Relaxed structures: C2/m TaAs2(20-1) on Pn-3m SiC2N4(100)

4 cells of TaAs2(20-1) on 2 of SiC2N4(100), with [010] along [010]; the film is strained by −2.4% and −2.5% in the plane and +1.2% along its normal. The learned potential PET-MAD placed the film on the substrate, for up to three pairs of terminations. DFT then relaxed up to 6 Å on each side of the interface, with the rest of the substrate held and the rest of the film rigid, and the same atoms of each slab alone.

The interface (48 As, 24 C, 48 N, 12 Si and 24 Ta atoms), relaxed in r2SCAN+rVV10:
156
Lattice="6.6394 0 0 0 13.2788 0 0 0 46.08" pbc="T T F"
N 6.245 0.364 7.004
N 6.245 7.003 7.004
C 5.954 1.145 7.825
C 5.954 7.785 7.825
N 5.714 2.079 8.705
N 5.714 8.718 8.705
Si 4.479 2.368 9.671
Si 4.479 9.007 9.671
N 3.153 1.408 9.91
N 3.153 8.047 9.91
C 2.099 1.256 10.497
N 4.383 3.797 10.537
C 2.099 7.896 10.497
N 4.383 10.436 10.537
C 5.116 4.765 10.681
C 5.116 11.404 10.681
N 5.746 5.757 10.862
N 5.746 12.397 10.862
N 1.054 1.085 11.048
N 1.054 7.724 11.048
Si 0.052 0.044 11.933
Si 0.052 6.684 11.933
N 5.674 0.966 12.863
N 0.966 5.674 12.863
N 5.674 7.605 12.863
N 0.966 12.313 12.863
C 4.98 1.66 13.557
C 1.66 4.98 13.557
C 4.98 8.299 13.557
C 1.66 11.619 13.557
N 4.286 2.354 14.251
N 2.354 4.286 14.251
N 4.286 8.993 14.251
N 2.354 10.925 14.251
Si 3.32 3.32 15.217
Si 3.32 9.959 15.217
N 2.354 2.354 16.183
N 4.286 4.286 16.183
N 2.354 8.993 16.183
N 4.286 10.925 16.183
C 1.66 1.66 16.877
C 4.98 4.98 16.877
C 1.66 8.299 16.877
C 4.98 11.619 16.877
N 0.966 0.966 17.571
N 5.674 5.674 17.571
N 0.966 7.605 17.571
N 5.674 12.313 17.571
Si 0 0 18.537
Si 0 6.639 18.537
N 5.674 0.966 19.503
N 0.966 5.674 19.503
N 5.674 7.605 19.503
N 0.966 12.313 19.503
C 4.98 1.66 20.197
C 1.66 4.98 20.197
C 4.98 8.299 20.197
C 1.66 11.619 20.197
N 4.286 2.354 20.891
N 2.354 4.286 20.891
N 4.286 8.993 20.891
N 2.354 10.925 20.891
Si 3.283 3.275 21.852
Si 3.362 10.007 21.862
N 2.213 2.228 22.669
N 4.393 4.155 22.772
N 4.296 11.098 22.765
N 2.47 9.054 22.912
C 1.167 1.991 23.22
C 4.427 12.186 23.267
C 5.172 4.764 23.449
C 1.803 8.225 23.463
N 4.583 0.006 23.775
N 0.099 1.77 23.762
N 1.954 4.793 23.989
N 1.076 7.438 24.021
N 5.901 5.42 24.164
Si 0.818 5.894 24.631
Si 5.953 0.545 24.656
N 0.364 12.491 24.732
C 2.598 4.088 24.764
C 0.796 11.4 25.091
N 3.228 3.393 25.514
N 1.252 10.37 25.525
As 5.03 1.548 26.881
As 1.431 1.584 26.939
As 3.196 8.115 26.929
As 1.382 5.546 26.968
As 6.358 8.135 26.959
As 3.263 12.042 27.019
As 4.838 5.547 27.104
Ta 3.163 3.55 27.586
Ta 1.514 10.128 27.644
As 6.448 12.043 27.581
Ta 6.497 3.568 27.795
Ta 4.748 10.072 27.844
Ta 3.172 0.83 28.836
Ta 1.468 7.425 28.892
Ta 6.499 0.84 28.994
Ta 4.782 7.406 29.007
As 3.149 5.469 29.457
As 6.451 5.5 29.533
As 1.596 12.118 29.459
As 4.697 12.119 29.484
As 1.529 2.766 29.712
As 4.796 2.766 29.684
As 6.479 9.326 29.748
As 3.114 9.325 29.757
As 3.148 1.042 31.61
As 1.484 7.664 31.633
As 6.47 1.024 31.656
As 4.803 7.668 31.656
As 3.147 4.887 31.852
As 6.467 4.887 31.852
As 1.487 11.526 31.852
As 4.807 11.526 31.852
Ta 1.487 2.964 32.47
Ta 4.806 2.964 32.47
Ta 3.147 9.603 32.47
Ta 6.466 9.603 32.47
Ta 1.487 0.226 33.597
Ta 4.807 0.226 33.597
Ta 3.147 6.865 33.597
Ta 6.467 6.865 33.597
As 1.487 4.941 34.215
As 4.806 4.941 34.215
As 3.146 11.58 34.215
As 6.466 11.58 34.215
As 3.147 2.153 34.438
As 6.467 2.153 34.438
As 1.488 8.792 34.438
As 4.807 8.792 34.438
As 1.489 0.471 36.29
As 4.809 0.471 36.29
As 3.149 7.11 36.29
As 6.468 7.11 36.29
As 1.486 4.318 36.528
As 4.805 4.318 36.528
As 3.146 10.957 36.528
As 6.465 10.957 36.528
Ta 3.147 2.409 37.162
Ta 6.466 2.409 37.162
Ta 1.487 9.049 37.162
Ta 4.807 9.049 37.162
Ta 1.486 6.289 38.227
Ta 4.806 6.289 38.227
Ta 3.146 12.929 38.227
Ta 6.466 12.929 38.227
As 3.149 4.412 38.959
As 6.469 4.412 38.959
As 1.489 11.052 38.959
As 4.809 11.052 38.959
As 1.489 1.539 39.15
As 4.809 1.539 39.15
As 3.149 8.178 39.15
As 6.469 8.178 39.15

The strained slab of C2/m TaAs2(20-1) alone (48 As and 24 Ta atoms), relaxed in r2SCAN+rVV10:
72
Lattice="6.6394 0 0 0 13.2788 0 0 0 25.6" pbc="T T F"
As 1.508 1.494 6.706
As 4.828 1.494 6.706
As 3.168 8.134 6.705
As 6.488 8.134 6.705
As 1.508 5.313 6.757
As 4.828 5.313 6.757
As 3.168 11.952 6.756
As 6.488 11.952 6.756
Ta 3.167 3.427 7.571
Ta 6.487 3.427 7.571
Ta 1.508 10.066 7.571
Ta 4.827 10.066 7.571
Ta 3.168 0.674 8.686
Ta 6.487 0.674 8.686
Ta 1.508 7.314 8.686
Ta 4.828 7.314 8.686
As 3.168 5.392 9.259
As 6.487 5.392 9.259
As 1.508 12.031 9.259
As 4.828 12.031 9.259
As 1.508 2.612 9.516
As 4.828 2.612 9.516
As 3.168 9.251 9.516
As 6.487 9.251 9.516
As 3.168 0.933 11.399
As 6.487 0.933 11.399
As 1.508 7.572 11.399
As 4.827 7.572 11.399
As 3.168 4.786 11.623
As 6.488 4.786 11.623
As 1.508 11.425 11.623
As 4.828 11.425 11.623
Ta 1.508 2.863 12.242
Ta 4.827 2.863 12.242
Ta 3.168 9.502 12.242
Ta 6.487 9.502 12.242
Ta 1.508 0.125 13.369
Ta 4.828 0.125 13.369
Ta 3.168 6.765 13.369
Ta 6.488 6.765 13.369
As 1.508 4.84 13.986
As 4.827 4.84 13.986
As 3.167 11.479 13.986
As 6.487 11.479 13.986
As 3.168 2.052 14.21
As 6.488 2.052 14.21
As 1.508 8.691 14.21
As 4.828 8.691 14.21
As 1.51 0.37 16.061
As 4.83 0.37 16.061
As 3.17 7.009 16.061
As 6.489 7.009 16.061
As 1.507 4.217 16.3
As 4.826 4.217 16.3
As 3.167 10.856 16.3
As 6.486 10.856 16.3
Ta 3.168 2.308 16.933
Ta 6.487 2.308 16.933
Ta 1.508 8.948 16.933
Ta 4.828 8.948 16.933
Ta 1.507 6.189 17.998
Ta 4.827 6.189 17.998
Ta 3.167 12.828 17.998
Ta 6.487 12.828 17.998
As 3.17 4.311 18.73
As 6.49 4.311 18.73
As 1.51 10.951 18.73
As 4.83 10.951 18.73
As 1.51 1.438 18.922
As 4.83 1.438 18.922
As 3.17 8.077 18.922
As 6.49 8.077 18.922
